Relaxed structures: R-3m KPrTe2(10-14) on Fd-3m Si(110)

3 cells of KPrTe2(10-14) on 6 of Si(110), with [20-2-1] along [1-1-1]; the film is strained by −3.2% and −4.1% in the plane and +1.3% along its normal. The learned potential PET-MAD placed the film on the substrate, for up to three pairs of terminations. DFT then relaxed up to 6 Å on each side of the interface, with the rest of the substrate held and the rest of the film rigid, and the same atoms of each slab alone.

The interface (12 H, 21 K, 21 Pr, 144 Si and 42 Te atoms), relaxed in r2SCAN+rVV10:
240
Lattice="7.6806 5.431 0 -7.6806 10.862 0 0 0 60.48" pbc="T T F"
H 0.008 2.223 7.185
H -1.909 4.58 7.185
H 1.932 4.58 7.185
H 5.772 4.58 7.185
H -3.832 7.654 7.185
H 0.008 7.654 7.185
H 3.848 7.654 7.185
H -5.749 10.012 7.185
H -1.909 10.011 7.185
H 1.932 10.011 7.185
H -3.832 13.085 7.185
H 0.008 13.085 7.185
Si 0.008 1.355 8.402
Si -1.913 5.451 8.401
Si 1.927 5.451 8.401
Si 5.768 5.451 8.401
Si -3.832 6.786 8.402
Si 0.008 6.786 8.402
Si 3.849 6.786 8.402
Si -5.753 10.882 8.401
Si -1.913 10.882 8.401
Si 1.928 10.882 8.401
Si -3.832 12.217 8.402
Si 0.008 12.217 8.402
Si 0.006 2.723 10.302
Si 3.846 2.723 10.302
Si -1.913 4.077 10.3
Si 1.927 4.077 10.3
Si 5.767 4.077 10.3
Si -3.834 8.154 10.302
Si 0.006 8.154 10.302
Si 3.846 8.154 10.302
Si -5.754 9.508 10.3
Si -1.914 9.508 10.3
Si 1.927 9.508 10.3
Si 0.006 13.585 10.302
Si 0.004 1.359 12.214
Si -1.918 5.435 12.215
Si 1.922 5.435 12.215
Si 5.763 5.435 12.215
Si -3.836 6.79 12.214
Si 0.004 6.79 12.214
Si 3.844 6.79 12.214
Si -5.758 10.866 12.215
Si -1.918 10.866 12.215
Si 1.922 10.866 12.215
Si -3.836 12.221 12.214
Si 0.004 12.221 12.214
Si 0 2.716 14.129
Si 3.84 2.716 14.129
Si -1.92 4.073 14.129
Si 1.92 4.073 14.129
Si 5.76 4.073 14.129
Si -3.84 8.147 14.129
Si 0 8.146 14.129
Si 3.84 8.146 14.129
Si -5.76 9.504 14.129
Si -1.92 9.504 14.129
Si 1.92 9.504 14.129
Si 0 13.578 14.129
Si 0 1.358 16.049
Si -1.92 5.431 16.049
Si 1.92 5.431 16.049
Si 5.76 5.431 16.049
Si -3.84 6.789 16.049
Si 0 6.789 16.049
Si 3.84 6.789 16.049
Si -5.76 10.862 16.049
Si -1.92 10.862 16.049
Si 1.92 10.862 16.049
Si -3.84 12.22 16.049
Si 0 12.22 16.049
Si 0 2.716 17.969
Si 3.84 2.715 17.969
Si -1.92 4.073 17.969
Si 1.92 4.073 17.969
Si 5.76 4.073 17.969
Si -3.84 8.147 17.969
Si 0 8.146 17.969
Si 3.84 8.146 17.969
Si -5.76 9.504 17.969
Si -1.92 9.504 17.969
Si 1.92 9.504 17.969
Si 0 13.578 17.969
Si 0 1.358 19.889
Si -1.92 5.431 19.889
Si 1.92 5.431 19.889
Si 5.76 5.431 19.889
Si -3.84 6.789 19.889
Si 0 6.789 19.889
Si 3.84 6.789 19.889
Si -5.76 10.862 19.889
Si -1.92 10.862 19.889
Si 1.92 10.862 19.889
Si -3.84 12.22 19.889
Si 0 12.22 19.889
Si 0 2.716 21.809
Si 3.84 2.715 21.809
Si -1.92 4.073 21.809
Si 1.92 4.073 21.809
Si 5.76 4.073 21.809
Si -3.84 8.147 21.809
Si 0 8.146 21.809
Si 3.84 8.146 21.809
Si -5.76 9.504 21.809
Si -1.92 9.504 21.809
Si 1.92 9.504 21.809
Si 0 13.578 21.809
Si 0 1.358 23.729
Si -1.92 5.431 23.729
Si 1.92 5.431 23.729
Si 5.76 5.431 23.729
Si -3.84 6.789 23.729
Si 0 6.789 23.729
Si 3.84 6.789 23.729
Si -5.76 10.862 23.729
Si -1.92 10.862 23.729
Si 1.92 10.862 23.729
Si -3.84 12.22 23.729
Si 0 12.22 23.729
Si -3.847 8.154 25.638
Si -1.91 9.465 25.6
Si 1.935 9.492 25.645
Si -0.025 13.605 25.635
Si 0.008 2.739 25.651
Si 3.82 2.706 25.667
Si -1.921 4.081 25.656
Si 1.926 4.1 25.674
Si 5.725 4.099 25.703
Si 0.019 8.126 25.656
Si 3.851 8.138 25.675
Si -5.775 9.506 25.657
Si -1.934 10.8 27.491
Si 1.932 10.895 27.536
Si -0.002 12.171 27.475
Si -0.03 1.349 27.589
Si -1.867 5.424 27.58
Si 1.922 5.446 27.617
Si -3.802 6.77 27.562
Si 0.009 6.817 27.61
Si -5.774 10.88 27.602
Si -3.816 12.192 27.578
Si 5.72 5.489 27.661
Si 3.806 6.847 27.663
Si -0.035 3.12 29.071
Si -5.915 9.131 29.142
Si -3.734 8.408 29.226
Si 1.788 9.532 29.438
Si -1.902 14.776 29.411
Si 2.02 4.027 29.494
Si -0.084 8.128 29.54
Si 3.84 8.352 29.503
Si -0.133 13.28 29.547
Si -1.836 9.713 29.581
Si -3.777 13.4 29.571
Si -1.931 4.313 29.655
Te 1.416 10.915 31.617
Te 3.739 7.331 31.865
Pr -1.951 11.723 31.857
Te -1.394 15.001 32.02
Pr 3.144 4.153 32.264
K -0.587 1.848 32.511
Pr 0.622 7.976 32.548
K -3.083 5.298 32.662
K -5.766 8.733 32.654
Te 0.188 4.973 32.839
Te -2.414 8.595 32.78
Te -5.021 11.97 32.773
Te -1.541 11.864 35.285
Te 3.537 4.589 35.524
Te 0.986 8.233 35.707
Pr 0.459 5.109 35.946
K 4.295 7.829 35.931
Pr -2.117 8.806 35.9
Pr -4.622 12.362 35.868
K -0.86 15.076 35.941
K 1.7 11.457 36.02
Te -0.074 2.016 36.093
Te -2.66 5.671 36.114
Te -5.222 9.264 36.118
Te 0.545 5.185 39.133
Te -2.015 8.806 39.133
Te -4.575 12.427 39.133
Pr 0.003 2.099 39.297
K 3.841 4.819 39.297
Pr -2.557 5.72 39.297
K 1.281 8.44 39.297
Pr -5.117 9.341 39.297
K -1.279 12.06 39.297
Te 4.583 8.07 39.463
Te 2.023 11.691 39.463
Te -0.537 15.312 39.463
Te 0.085 2.145 42.524
Te -2.475 5.765 42.524
Te -5.035 9.386 42.524
K 0.821 5.399 42.688
Pr 4.664 8.111 42.689
K -1.739 9.02 42.688
Pr 2.103 11.731 42.689
K -4.299 12.64 42.688
Pr -0.457 15.352 42.689
Te 4.123 5.03 42.855
Te 1.563 8.651 42.855
Te -0.997 12.271 42.855
Te 4.746 8.155 45.916
Te 2.186 11.776 45.916
Te -0.374 15.397 45.916
K 0.362 2.358 46.079
Pr 4.204 5.07 46.08
K -2.199 5.979 46.079
Pr 1.644 8.691 46.08
K -4.759 9.6 46.079
Pr -0.917 12.311 46.08
Te 1.103 5.61 46.246
Te -1.457 9.231 46.246
Te -4.017 12.851 46.246
Te 4.211 5.088 49.345
Te 1.651 8.709 49.345
Te -0.909 12.329 49.345
Te 0.559 2.504 49.543
Pr 1.123 5.617 49.499
Te -2.001 6.125 49.543
K 4.938 8.316 49.533
Pr -1.438 9.237 49.499
Te -4.561 9.745 49.543
K 2.378 11.937 49.533
Pr -3.998 12.858 49.499
K -0.182 15.558 49.533
Pr 0.493 2.46 52.69
Pr -2.068 6.08 52.69
Pr -4.628 9.701 52.69
Te 1.066 5.58 52.758
Te -1.494 9.2 52.758
Te -4.055 12.821 52.758
K 4.424 5.239 52.927
K 1.864 8.859 52.927
K -0.696 12.48 52.927
Te 5.192 8.495 53.189
Te 2.632 12.116 53.189
Te 0.072 15.737 53.189

The strained slab of R-3m KPrTe2(10-14) alone (21 K, 21 Pr and 42 Te atoms), relaxed in r2SCAN+rVV10:
84
Lattice="7.6806 5.431 0 -7.6806 10.862 0 0 0 34.56" pbc="T T F"
Te 4.012 7.668 6.827
Te 1.453 11.289 6.835
Te -1.108 14.909 6.83
K -0.32 1.889 6.983
K -2.88 5.51 6.988
K -5.441 9.131 6.989
Te 0.478 5.169 7.258
Te -2.082 8.79 7.258
Te -4.642 12.411 7.258
Pr 3.596 4.659 7.366
Pr 1.036 8.279 7.366
Pr -1.524 11.9 7.367
K 4.288 7.863 10.428
K 1.727 11.483 10.434
K -0.833 15.104 10.432
Te 3.529 4.61 10.459
Pr 0.401 5.114 10.48
Te 0.969 8.23 10.459
Pr -2.159 8.735 10.48
Te -1.592 11.852 10.459
Pr -4.719 12.355 10.48
Te -0.111 2.036 10.638
Te -2.672 5.657 10.638
Te -5.232 9.277 10.638
Te 0.445 5.136 13.719
Te -2.115 8.756 13.719
Te -4.675 12.377 13.719
Pr -0.097 2.05 13.883
K 3.741 4.769 13.882
Pr -2.657 5.671 13.883
K 1.181 8.39 13.882
Pr -5.218 9.291 13.883
K -1.379 12.011 13.882
Te 4.483 8.021 14.049
Te 1.923 11.642 14.049
Te -0.638 15.262 14.049
Te -0.015 2.095 17.11
Te -2.575 5.716 17.11
Te -5.135 9.336 17.11
K 0.721 5.349 17.273
Pr 4.563 8.061 17.274
K -1.839 8.97 17.273
Pr 2.003 11.682 17.274
K -4.399 12.591 17.273
Pr -0.557 15.302 17.274
Te 4.023 4.981 17.44
Te 1.463 8.601 17.44
Te -1.097 12.222 17.44
Te 4.646 8.106 20.501
Te 2.086 11.727 20.501
Te -0.475 15.348 20.501
K 0.261 2.309 20.665
Pr 4.104 5.02 20.665
K -2.299 5.93 20.665
Pr 1.543 8.641 20.665
K -4.859 9.55 20.665
Pr -1.017 12.262 20.665
Te 1.003 5.561 20.831
Te -1.557 9.181 20.831
Te -4.117 12.802 20.831
Te 4.111 5.039 23.931
Te 1.551 8.659 23.931
Te -1.009 12.28 23.931
Te 0.459 2.455 24.129
Pr 1.023 5.567 24.085
Te -2.101 6.075 24.129
K 4.838 8.267 24.118
Pr -1.538 9.188 24.085
Te -4.662 9.696 24.129
K 2.278 11.887 24.118
Pr -4.098 12.809 24.085
K -0.282 15.508 24.118
Pr 0.392 2.41 27.275
Te 0.966 5.53 27.344
Pr -2.168 6.031 27.275
Te -1.595 9.151 27.344
Pr -4.728 9.652 27.275
Te -4.155 12.771 27.344
K 4.324 5.189 27.512
K 1.764 8.81 27.512
K -0.797 12.431 27.512
Te 5.092 8.446 27.774
Te 2.532 12.067 27.774
Te -0.028 15.687 27.774
